Relaxed crystal structures

Ca(ClO4)2 (P-42m), relaxed in r2SCAN:
{"group": "P-42m", "cell": {"a": 5.016, "c": 6.096}, "sites": [["Ca", "1a", 0, 0, 0], ["Cl", "1c", 0, 0, 0.5], ["Cl", "1d", 0.5, 0.5, 0], ["O", "4n", 0.1641, 0.1641, 0.3582], ["O", "4n", 0.3319, 0.3319, 0.8653]]}

Mg(ClO4)(O2) (F222), relaxed in r2SCAN:
{"group": "F222", "cell": {"a": 8.898, "b": 10.071, "c": 4.118}, "sites": [["Mg", "4a", 0, 0, 0], ["Cl", "4c", 0.25, 0.25, 0.25], ["O", "16k", 0.157, 0.1693, 0.0418], ["O", "8e", 0.4241, 0, 0]]}

Mg(ClO4)2 (P-3), relaxed in r2SCAN:
{"group": "P-3", "cell": {"a": 4.915, "c": 7.098}, "sites": [["Mg", "1a", 0, 0, 0], ["Cl", "2d", "2/3", "1/3", 0.2428], ["O", "2d", "2/3", "1/3", 0.4407], ["O", "6g", 0.3733, 0.0755, 0.17]]}
